Relaxed surfaces of SrSiTeO6 (P312)

Miller indices refer to the conventional cell with roughly a = 5.0 Å, c = 5.5 Å. A slab's termination, or an adsorbate's site, needn't be the most stable one. Unless it was free, the lattice is the bulk crystal's, which may come from another functional.

A (10-11) slab (24 O, 4 Si, 4 Sr and 4 Te atoms), relaxed in r2SCAN with the first 14 atoms held:
36
Lattice="4.9518 0 0 2.4759 6.9267 0 0 0 27.6796" pbc="T T F"
Si 2.476 5.523 11.581
O 3.352 3.973 11.864
Sr 2.476 1.617 12.142
O 3.937 6.237 12.358
Te 4.952 4.638 12.704
O 5.537 2.885 13.244
O 6.552 5.609 13.154
O 3.491 1.946 14.435
O 4.366 4.521 14.534
Si 4.952 2.868 14.949
O 0.876 1.318 15.232
Sr 2.476 5.889 15.51
O 1.461 3.582 15.725
Te 2.476 1.983 16.071
O 1.008 0.543 7.798
O 2.085 2.894 7.796
O 5.758 6.847 8.437
Si 2.375 1.482 8.505
Sr 5.099 4.231 8.662
O 3.917 2.063 9.262
Te 4.906 0.413 9.357
O 3.036 5.562 9.856
O 1.512 1.398 9.992
O 5.961 4.581 11.073
O 4.316 0.202 11.196
O 4.079 2.947 16.552
O 3.09 0.253 16.667
O 3.499 6.213 17.737
O 1.896 1.875 17.94
Si 2.472 0.225 18.344
O 5.782 5.568 18.59
Sr 4.896 3.219 18.866
O 3.934 0.871 19.183
Te 2.516 6.162 19.34
O 1.575 0.243 19.896
O 2.886 4.493 20.013

A (11-22) slab (36 O, 6 Si, 6 Sr and 6 Te atoms), relaxed in r2SCAN:
54
Lattice="7.3559 0 0 0 8.5767 0 0 0 26.8229" pbc="T T F"
O 2.073 4.379 7.886
O 0.218 2.338 8.506
O 0.314 6.187 8.589
Sr 5.851 4.535 8.957
Te 1.873 2.906 9.052
Si 1.737 5.676 9.136
O 3.519 5.91 9.143
O 3.77 2.653 9.286
O 4.099 0.079 9.499
O 1.451 4.338 10.24
Sr 7.228 8.508 10.232
O 1.959 1.487 10.335
O 1.798 6.932 10.407
Si 3.741 1.403 10.639
Te 3.687 7.161 10.628
O 5.475 1.644 10.994
O 5.544 6.802 11.019
O 5.708 4.344 11.37
O 3.444 0.081 11.786
O 3.517 2.585 11.999
O 3.62 5.889 12.088
Te 5.356 2.844 12.522
Si 5.34 5.689 12.496
Sr 1.764 4.297 12.675
O 7.087 5.835 12.886
O 7.194 2.636 13.042
O 0.052 0.063 13.172
O 4.948 4.351 13.651
O 5.162 6.924 13.781
O 5.269 1.546 13.936
Sr 3.236 0.008 14.148
Si 7.016 1.401 14.326
Te 7 7.132 14.301
O 1.38 1.601 14.735
O 1.483 6.873 14.824
O 1.556 4.37 15.037
O 6.648 0.056 15.453
O 6.812 2.514 15.804
O 6.881 5.933 15.829
Te 1.313 2.872 16.195
Si 1.259 5.692 16.184
O 3.203 2.644 16.416
O 3.042 5.775 16.488
O 3.549 0.05 16.583
Sr 5.128 4.22 16.591
O 0.901 4.368 17.324
O 1.23 6.942 17.536
Si 3.263 1.388 17.687
O 1.482 1.622 17.68
Te 3.127 7.195 17.771
Sr 6.505 0.247 17.866
O 4.686 1.898 18.234
O 4.782 6.626 18.317
O 2.927 0.091 18.937

A (2-1-12) slab (36 O, 6 Si, 6 Sr and 6 Te atoms), relaxed in r2SCAN:
54
Lattice="7.3559 0 0 0 8.5767 0 0 0 25.0913" pbc="T T F"
O 1.387 4.395 7.492
O 3.515 1.747 7.753
O 3.641 6.44 7.847
O 0.604 1.739 8.046
O 0.912 6.755 7.975
Sr 5.544 4.494 8.102
Te 2.148 2.814 8.284
Si 2.318 5.68 8.32
O 3.292 4.212 8.91
O 6.543 0.07 9.44
Sr 4.044 8.356 9.503
O 6.275 2.663 9.721
Si 0.249 1.449 9.796
O 6.324 5.901 9.831
Te 0.41 7.182 9.765
O 1.51 0.143 10.043
O 1.944 5.995 9.973
O 1.584 2.616 10.063
O 4.885 4.456 11.382
O 7.322 1.538 11.558
O 4.489 1.66 11.65
Te 5.968 2.894 11.631
O 0.075 6.928 11.649
O 4.753 6.957 11.572
Sr 2.391 4.299 11.716
Si 6.095 5.751 11.661
O 7.209 4.361 11.882
O 3.192 0.072 13.21
Sr 0.654 0.01 13.376
Si 4.306 1.463 13.43
O 2.97 2.64 13.442
O 5.912 5.948 13.441
O 5.648 2.668 13.519
O 3.079 5.826 13.533
Te 4.433 7.182 13.46
O 5.516 0.168 13.709
O 1.535 4.431 15.049
O 1.461 6.904 15.028
O 1.101 1.706 15.118
O 4.076 1.613 15.261
Te 2.634 2.894 15.326
Si 2.796 5.737 15.295
O 4.126 6.952 15.371
Sr 6.357 4.067 15.588
O 3.858 4.359 15.651
O 7.109 8.5 16.181
Si 0.727 1.391 16.771
Te 0.897 7.102 16.807
Sr 4.857 0.205 16.989
O 2.441 6.027 17.045
O 2.133 2.467 17.116
O 6.76 2.151 17.244
O 6.886 6.036 17.339
O 1.658 0.107 17.599

A (10-12) slab (60 O, 10 Si, 10 Sr and 10 Te atoms), relaxed in r2SCAN with the first 36 atoms held:
90
Lattice="9.9036 0 0 0 10.1563 0 0 0 26.9085" pbc="T T F"
O 3.061 3.744 11.481
O 8.013 3.744 11.481
Te 2.476 5.577 11.552
Te 7.428 5.577 11.552
O 1.461 7.201 11.756
O 6.413 7.201 11.756
O 1.015 2.463 12.294
O 5.967 2.463 12.294
O 4.076 6.345 12.299
O 9.028 6.345 12.299
Sr 2.476 9.448 12.318
Sr 7.428 9.448 12.318
O 3.352 1.607 12.837
O 8.303 1.607 12.837
Si 2.476 3.163 13.084
Si 7.428 3.163 13.084
O 1.89 4.86 13.241
O 6.842 4.86 13.241
O 0.585 0.123 13.778
O 5.537 0.123 13.778
Te 0 1.956 13.849
Te 4.952 1.956 13.849
O 3.937 3.579 14.053
O 8.889 3.579 14.053
O 1.6 2.723 14.596
O 6.552 2.723 14.596
Sr 0 5.827 14.615
Sr 4.952 5.827 14.615
O 3.491 8.998 14.59
O 8.442 8.998 14.59
O 0.876 8.142 15.134
O 5.828 8.142 15.134
Si 0 9.698 15.38
Si 4.952 9.698 15.38
O 4.366 1.239 15.538
O 9.318 1.239 15.538
O 1.015 9.8 7.888
O 5.924 0.042 7.981
Sr 2.542 7.114 7.991
O 3.347 9.291 8.233
O 8.205 9.312 8.264
O 1.975 1.988 8.637
O 7.295 2.133 8.736
Si 2.332 0.461 8.893
Si 7.377 0.541 8.919
O 5.395 7.522 9.137
O 0.532 7.414 9.17
Te 9.795 9.271 9.319
Te 4.935 9.388 9.363
Sr 9.827 2.922 9.797
O 3.849 0.743 9.877
Sr 5.208 2.865 9.922
O 8.894 0.672 9.963
O 8.452 6.012 10.006
O 3.47 6.123 9.978
O 1.502 9.928 10.224
O 6.452 0.002 10.3
O 0.894 5.231 10.508
O 5.798 5.263 10.537
Si 4.957 6.839 10.755
Si 9.861 6.758 10.752
O 9.231 8.397 10.944
O 4.34 8.499 11.007
O 3.115 6.659 16.133
O 8.092 6.658 16.115
Te 7.416 8.48 16.147
Te 2.511 8.491 16.153
O 1.441 10.089 16.433
O 6.427 10.112 16.355
Sr 2.487 2.207 16.782
Sr 7.333 2.215 16.795
O 1.078 5.294 16.771
O 6.022 5.408 16.796
O 4.068 9.278 16.899
O 9.021 9.292 16.905
O 3.376 4.481 17.331
O 8.311 4.469 17.342
Si 2.525 6.022 17.683
Si 7.456 6.062 17.685
O 1.865 7.684 17.854
O 7.026 7.762 17.911
Te 0.08 4.716 18.241
Te 5.024 4.842 18.293
O 0.372 2.932 18.478
O 5.351 3.054 18.48
O 8.944 6.269 18.74
O 3.925 6.317 18.756
Sr 9.816 8.444 18.916
O 1.579 5.47 19.136
O 6.59 5.517 19.136
